Relaxed structures from a DFT study of one Sb atom on free-standing graphene with a six-atom hole (one ring) whose 6 rim atoms each carry one F

They can include metastable forms and reference structures, such as a clean host or a free molecule. Learned potentials proposed many of the starting structures, and made any amorphous part.

A slab (C66F6Sb, net moment 1 μB), relaxed in r2SCAN+rVV10:
73
Lattice="14.7285 0 0 -7.3642 12.7552 0 0 0 14" pbc="T T F"
F 1.486 0.824 5.245
F 13.24 0.818 5.258
F 7.358 10.981 5.607
C 12.186 1.449 5.775
C 2.541 1.451 5.765
C -0.001 7.081 5.832
C -1.227 7.787 5.846
C 1.225 7.787 5.848
C -1.224 9.2 5.843
C 1.222 9.2 5.846
C -0.001 9.91 5.815
C -0.001 11.332 5.847
C -1.227 4.959 5.882
C 1.226 4.96 5.881
C -2.46 5.664 5.926
C -0.001 5.665 5.857
C 2.458 5.665 5.926
C -2.457 7.078 5.915
C 2.455 7.078 5.917
C -2.45 9.908 5.928
C 2.447 9.908 5.935
C -2.441 11.322 5.917
C 2.439 11.322 5.925
C -1.221 12.042 5.894
C 1.219 12.042 5.898
C 3.7 0.71 5.982
C 6.143 0.702 6.011
C 8.583 0.702 6.014
C 11.026 0.709 5.992
C 7.363 1.413 6.049
C 2.466 2.828 5.968
C 12.261 2.827 5.974
C -1.227 3.547 6
C 1.226 3.548 5.996
C 3.681 4.957 6.048
C 11.045 4.957 6.049
C -3.68 7.785 6.038
C 3.677 7.785 6.043
C 4.919 1.419 6.051
C 9.806 1.419 6.057
C 4.915 2.834 6.074
C 7.363 2.834 6.103
C 9.812 2.833 6.078
C 3.689 3.538 6.06
C 6.141 3.545 6.11
C 8.585 3.545 6.112
C 11.037 3.537 6.064
C 4.904 5.663 6.123
C 9.822 5.663 6.122
C -3.67 9.204 6.066
C 3.667 9.203 6.075
C -3.656 12.031 6.063
C 3.653 12.03 6.074
C 0 2.933 6.244
C 6.137 4.957 6.152
C 8.59 4.957 6.152
C 7.363 5.67 6.188
C 4.899 7.077 6.158
C 9.827 7.077 6.154
C 7.363 7.079 6.26
C 6.124 7.784 6.294
C 8.601 7.786 6.29
C -4.878 9.909 6.329
C 4.875 9.907 6.34
C 6.104 9.184 6.441
C 8.621 9.185 6.432
C -4.772 11.304 6.445
C 7.363 9.931 6.514
C 4.768 11.302 6.458
F 0.003 1.749 6.857
F -5.742 11.996 7.052
F 5.736 11.992 7.069
Sb 7.363 10.091 8.755

A slab (C66F6Sb, net moment 1 μB), relaxed in r2SCAN+rVV10:
73
Lattice="14.7285 0 0 -7.3642 12.7552 0 0 0 14" pbc="T T F"
F 1.493 0.826 5.304
F 13.242 0.833 5.251
F 7.347 10.969 5.634
C 2.544 1.451 5.836
C 12.188 1.458 5.775
C -1.222 4.964 5.927
C 0.004 5.669 5.922
C 0.006 7.086 5.899
C -1.221 7.789 5.903
C 1.232 7.792 5.923
C -1.218 9.203 5.898
C 1.229 9.203 5.905
C 0.003 9.913 5.867
C 0 11.335 5.89
C -1.221 12.043 5.947
C 1.219 12.048 5.925
C 8.584 0.704 6.035
C 11.026 0.714 5.986
C 2.467 2.83 6.042
C 12.262 2.831 5.99
C -1.224 3.551 6.031
C 1.232 4.963 5.958
C -2.456 5.669 5.971
C 2.464 5.667 6.018
C -2.452 7.079 5.965
C 2.465 7.085 6.012
C -2.445 9.911 5.981
C 2.454 9.914 5.988
C -2.44 11.322 5.976
C 2.443 11.328 5.954
C 3.7 0.711 6.056
C 6.144 0.703 6.068
C 4.92 1.42 6.124
C 7.362 1.414 6.092
C 9.807 1.423 6.064
C 9.812 2.837 6.1
C 3.69 3.538 6.143
C 11.037 3.541 6.09
C 1.229 3.551 6.064
C 3.683 4.958 6.14
C 11.046 4.961 6.09
C -3.677 7.787 6.087
C 3.681 7.79 6.148
C -3.665 9.204 6.112
C -3.657 12.031 6.129
C 3.653 12.039 6.081
C 4.916 2.833 6.152
C 7.363 2.835 6.154
C 6.143 3.542 6.183
C 8.585 3.549 6.154
C 6.139 4.956 6.235
C 8.59 4.958 6.207
C 4.909 5.662 6.218
C 9.825 5.666 6.175
C 9.831 7.081 6.211
C 3.674 9.213 6.152
C -0.003 2.934 6.288
C 7.363 5.668 6.26
C 4.907 7.077 6.268
C 7.356 7.08 6.344
C 6.131 7.769 6.417
C 8.605 7.793 6.351
C -4.875 9.907 6.363
C 4.872 9.927 6.421
C 8.628 9.186 6.451
C 7.379 9.931 6.533
C -4.775 11.302 6.5
C 4.773 11.313 6.478
C 6.115 9.193 6.635
F -0.012 1.744 6.889
F -5.756 11.979 7.098
F 5.743 12.022 7.073
Sb 7.012 9.957 8.749

A slab (C66F6Sb, net moment 1 μB), relaxed in r2SCAN+rVV10:
73
Lattice="14.7285 0 0 -7.3642 12.7552 0 0 0 14" pbc="T T F"
F 1.507 0.871 4.56
F 13.217 0.87 4.561
F 7.361 11.012 4.561
C 2.543 1.47 5.148
C 12.18 1.469 5.148
C 7.361 9.815 5.149
C -0.003 7.091 5.219
C -1.228 7.795 5.218
C 1.223 7.795 5.218
C -1.225 9.209 5.22
C 1.22 9.209 5.22
C -0.003 9.919 5.218
C -1.228 4.968 5.29
C 1.223 4.968 5.29
C -2.463 5.671 5.327
C -0.002 5.673 5.258
C 2.457 5.671 5.327
C -2.46 7.084 5.274
C 2.455 7.084 5.274
C -3.685 7.789 5.328
C 3.68 7.789 5.328
C -3.677 9.209 5.291
C 3.671 9.209 5.29
C -2.453 9.918 5.258
C 2.448 9.918 5.258
C -2.451 11.332 5.291
C -0.003 11.341 5.275
C 2.446 11.332 5.291
C -1.225 12.05 5.328
C 1.22 12.05 5.328
C 3.692 0.717 5.384
C 11.032 0.717 5.384
C 2.466 2.84 5.384
C 12.258 2.84 5.383
C -1.229 3.557 5.4
C 1.224 3.557 5.4
C 6.136 9.197 5.385
C 8.587 9.197 5.384
C -4.899 9.915 5.401
C 4.894 9.914 5.401
C -3.673 12.038 5.401
C 3.668 12.038 5.401
C 6.139 0.705 5.474
C 8.584 0.705 5.474
C 4.913 1.423 5.506
C 7.362 1.413 5.53
C 9.81 1.422 5.506
C 4.911 2.837 5.542
C 9.813 2.836 5.541
C 3.688 3.545 5.506
C 11.036 3.545 5.505
C 3.679 4.966 5.474
C 11.044 4.966 5.473
C 4.904 5.67 5.53
C 9.819 5.67 5.529
C 4.902 7.083 5.474
C 7.362 7.081 5.542
C 9.822 7.083 5.474
C 6.136 7.786 5.507
C 8.587 7.787 5.506
C 7.362 2.836 5.587
C -0.002 2.936 5.624
C 6.139 3.545 5.585
C 8.584 3.545 5.585
C 6.136 4.959 5.588
C 8.588 4.959 5.587
C 7.362 5.663 5.585
C -4.824 11.287 5.625
C 4.819 11.286 5.626
F -0.002 1.729 6.193
F -5.87 11.891 6.193
F 5.864 11.89 6.196
Sb 0.088 0.035 9.44

A slab (C66F6Sb, net moment 1 μB), relaxed in r2SCAN+rVV10:
73
Lattice="14.7285 0 0 -7.3642 12.7552 0 0 0 14" pbc="T T F"
F 13.263 0.824 5.358
F 7.366 11.071 5.448
F 1.425 0.784 5.505
C -0.011 5.65 5.844
C -2.47 7.062 5.84
C -0.011 7.068 5.779
C 2.447 7.06 5.839
C -1.238 7.772 5.779
C 1.215 7.772 5.775
C -1.235 9.188 5.791
C 1.211 9.186 5.775
C -0.011 9.897 5.777
C 2.439 9.895 5.833
C -0.013 11.319 5.835
C 2.525 1.43 5.911
C 12.186 1.44 5.85
C -1.238 4.948 5.89
C 1.214 4.942 5.898
C -2.473 5.649 5.901
C 2.449 5.646 5.905
C -3.695 7.767 5.911
C 3.672 7.766 5.906
C -3.686 9.188 5.917
C 3.663 9.186 5.891
C 7.362 9.815 5.923
C -2.46 9.895 5.873
C -2.462 11.311 5.93
C 2.433 11.309 5.873
C -1.235 12.028 5.912
C 1.209 12.028 5.888
C 6.133 0.683 6.046
C 8.575 0.684 6.033
C 11.024 0.693 6.027
C 12.251 2.819 6.041
C 3.672 4.94 6.047
C 11.034 4.943 6.045
C 3.648 12.014 6.04
C 3.69 0.683 6.079
C 4.909 1.398 6.106
C 7.355 1.393 6.079
C 9.8 1.401 6.09
C 2.454 2.81 6.063
C 4.903 2.813 6.118
C 7.353 2.815 6.131
C 9.803 2.815 6.113
C -1.24 3.545 6.064
C 1.213 3.535 6.082
C 3.679 3.521 6.106
C 6.13 3.523 6.133
C 8.575 3.524 6.133
C 11.026 3.524 6.1
C 6.128 4.937 6.139
C 8.579 4.937 6.14
C 4.897 5.647 6.09
C 7.353 5.641 6.145
C 9.81 5.646 6.092
C 4.895 7.061 6.055
C 7.355 7.06 6.14
C 9.814 7.059 6.059
C 6.128 7.766 6.124
C 8.583 7.762 6.13
C 6.129 9.183 6.077
C 8.595 9.178 6.095
C -4.89 9.897 6.125
C 4.88 9.892 6.071
C -3.679 12.004 6.14
C 4.776 11.256 6.327
C -0.018 2.944 6.355
C -4.834 11.265 6.472
F -0.046 1.795 7.039
F 5.762 11.854 7.007
Sb -6.069 11.823 8.117
F 2.389 0.573 8.642

A slab (C66F6Sb, net moment 1 μB), relaxed in r2SCAN+rVV10:
73
Lattice="14.7285 0 0 -7.3642 12.7552 0 0 0 14" pbc="T T F"
F 7.3 10.901 5.128
F 13.265 0.891 5.204
F 1.435 0.841 5.547
C 12.189 1.492 5.716
C -2.454 5.687 5.827
C -2.445 7.095 5.776
C 0.009 7.109 5.817
C -3.671 7.796 5.827
C -1.217 7.811 5.762
C -3.652 9.208 5.849
C -1.214 9.227 5.774
C 1.23 9.23 5.847
C -2.441 9.933 5.828
C 0.006 9.94 5.8
C 11.029 0.746 5.916
C 12.256 2.866 5.933
C -1.221 4.989 5.854
C 11.046 4.986 5.949
C 0.007 5.693 5.875
C 1.234 7.816 5.867
C 2.455 9.941 5.926
C -2.457 11.348 5.923
C -0.007 11.361 5.855
C 2.436 11.354 5.889
C -1.234 12.068 5.937
C 1.214 12.072 5.888
C 8.581 0.733 6.003
C 2.527 1.473 6.011
C 9.805 1.451 6.009
C 9.807 2.865 6.025
C -1.233 3.585 6.005
C 11.032 3.57 5.998
C 1.228 4.987 5.98
C 2.461 5.694 6.03
C 9.823 5.689 5.997
C 2.461 7.107 5.976
C 9.833 7.099 5.955
C 3.654 12.066 5.996
C 6.136 0.725 6.088
C 7.358 1.44 6.085
C 7.359 2.862 6.136
C 8.581 3.576 6.083
C 8.589 4.988 6.087
C 3.686 7.82 6.08
C 8.606 7.813 6.071
C 3.678 9.236 6.065
C 8.639 9.199 6.102
C -4.859 9.9 6.062
C -3.692 12.031 6.129
C 3.689 0.719 6.156
C 4.912 1.437 6.19
C 2.458 2.857 6.174
C 4.909 2.857 6.217
C 1.217 3.578 6.153
C 3.686 3.569 6.226
C 6.137 3.573 6.194
C 3.685 4.991 6.176
C 6.137 4.988 6.209
C 4.91 5.703 6.206
C 7.363 5.704 6.161
C 4.912 7.124 6.198
C 7.368 7.114 6.176
C -0.028 2.981 6.347
C 6.145 7.849 6.264
C 6.143 9.257 6.344
C 4.899 9.945 6.271
C 7.42 10.009 6.254
C -4.848 11.277 6.343
C 4.772 11.338 6.345
F 5.766 12.041 6.914
F -0.097 1.82 7.01
Sb -6.489 11.563 7.711
F -5.711 10.219 8.872

A slab (C66F6Sb, net moment 1 μB), relaxed in r2SCAN+rVV10:
73
Lattice="14.7285 0 0 -7.3642 12.7552 0 0 0 14" pbc="T T F"
F 7.359 11.666 5.083
F 1.535 1.022 5.769
F 13.17 0.781 6.307
C 2.594 1.522 6.449
C 3.702 0.708 6.658
C -4.865 11.258 6.74
C -3.692 12.011 6.667
C 2.5 2.857 6.802
C 1.246 4.972 6.826
C 0.013 5.661 6.839
C 0.014 7.078 6.835
C -1.213 7.776 6.835
C -1.213 9.19 6.816
C -2.445 9.897 6.798
C 0.007 9.901 6.843
C -2.454 11.315 6.759
C 4.913 1.406 6.918
C 12.162 1.433 6.895
C 1.253 3.564 6.873
C -1.21 4.945 6.879
C -2.444 5.642 6.94
C 2.481 5.673 6.899
C -2.44 7.054 6.894
C 2.476 7.083 6.92
C -3.662 7.753 6.947
C 1.239 7.784 6.864
C -3.655 9.168 6.869
C 1.232 9.194 6.891
C -4.87 9.875 6.898
C -0.005 11.322 6.889
C -1.229 12.029 6.86
C 6.135 0.687 6.974
C 4.923 2.822 7.02
C 12.272 2.812 7.048
C -1.209 3.532 6.988
C 3.714 3.548 6.99
C 3.702 4.965 7.029
C 3.699 7.785 7.047
C 2.457 9.901 7.004
C 2.433 11.312 7.038
Sb 7.879 11.858 7.001
C 1.211 12.031 6.997
C 8.573 0.686 7.13
C 7.354 1.395 7.105
C 0.04 2.938 7.139
C 6.148 3.528 7.132
C 11.062 4.936 7.088
C 9.837 5.638 7.126
C 4.924 5.664 7.132
C 9.843 7.046 7.065
C 8.613 7.748 7.138
C 3.688 9.202 7.101
C 8.609 9.153 7.105
C 11.013 0.695 7.161
C 9.797 1.405 7.207
C 7.366 2.817 7.161
C 9.818 2.817 7.193
C 8.59 3.526 7.191
C 11.049 3.519 7.155
C 6.149 4.943 7.177
C 8.599 4.937 7.186
C 7.374 5.644 7.201
C 4.923 7.077 7.158
C 7.378 7.064 7.213
C 3.638 12.017 7.229
C 6.155 7.781 7.254
C 6.171 9.201 7.344
C 7.409 9.839 7.265
C 4.899 9.901 7.359
C 4.749 11.266 7.575
F 0.101 1.736 7.722
F 5.713 11.932 8.257
F -6.414 12.217 8.916

A slab (C66F6Sb, net moment 1 μB), relaxed in r2SCAN+rVV10:
73
Lattice="14.7285 0 0 -7.3642 12.7552 0 0 0 14" pbc="T T F"
F 1.504 0.904 4.801
F 13.222 0.903 4.802
F 7.362 11.051 4.776
C 2.543 1.503 5.384
C 12.183 1.502 5.385
C -0.001 7.125 5.444
C -1.227 7.829 5.441
C 1.224 7.829 5.442
C -1.224 9.242 5.444
C 1.221 9.242 5.445
C 7.362 9.849 5.353
C -0.002 9.952 5.444
C -1.227 5.001 5.519
C 1.224 5.002 5.519
C -0.001 5.707 5.485
C -2.459 7.117 5.496
C 2.456 7.117 5.497
C -3.684 7.822 5.544
C 3.681 7.822 5.546
C -3.676 9.242 5.508
C 3.673 9.242 5.51
C -2.452 9.951 5.481
C 2.449 9.951 5.483
C -2.451 11.365 5.517
C -0.001 11.374 5.502
C 2.448 11.365 5.519
C 11.034 0.75 5.617
C 3.692 0.75 5.616
C 2.467 2.874 5.617
C 12.259 2.873 5.617
C -1.227 3.591 5.634
C 1.224 3.591 5.634
C -2.461 5.704 5.551
C 2.458 5.705 5.552
C 6.137 9.23 5.59
C 8.588 9.23 5.589
C -4.899 9.947 5.616
C 4.895 9.947 5.618
C -3.673 12.071 5.63
C -1.224 12.083 5.556
C 1.221 12.083 5.556
C 3.67 12.07 5.632
C 6.14 0.738 5.702
C 8.586 0.738 5.703
C 4.914 1.455 5.735
C 9.812 1.455 5.736
C 3.689 3.579 5.734
C 11.037 3.579 5.734
C 3.68 4.999 5.698
C 11.045 4.999 5.697
C 4.905 5.704 5.748
C 9.82 5.704 5.747
C 4.903 7.116 5.688
C 7.363 7.114 5.748
C 9.823 7.116 5.687
C 6.137 7.819 5.712
C 8.588 7.819 5.711
C 7.363 1.446 5.757
C 4.912 2.87 5.769
C 7.363 2.869 5.812
C 9.814 2.869 5.769
C 6.14 3.579 5.809
C 8.585 3.579 5.808
C 6.137 4.992 5.806
C 8.589 4.992 5.805
C 7.363 5.696 5.799
C -0.001 2.97 5.864
C -4.824 11.318 5.852
C 4.821 11.318 5.853
F -0.001 1.767 6.439
F -5.87 11.916 6.425
F 5.867 11.915 6.426
Sb 7.367 9.288 9.224
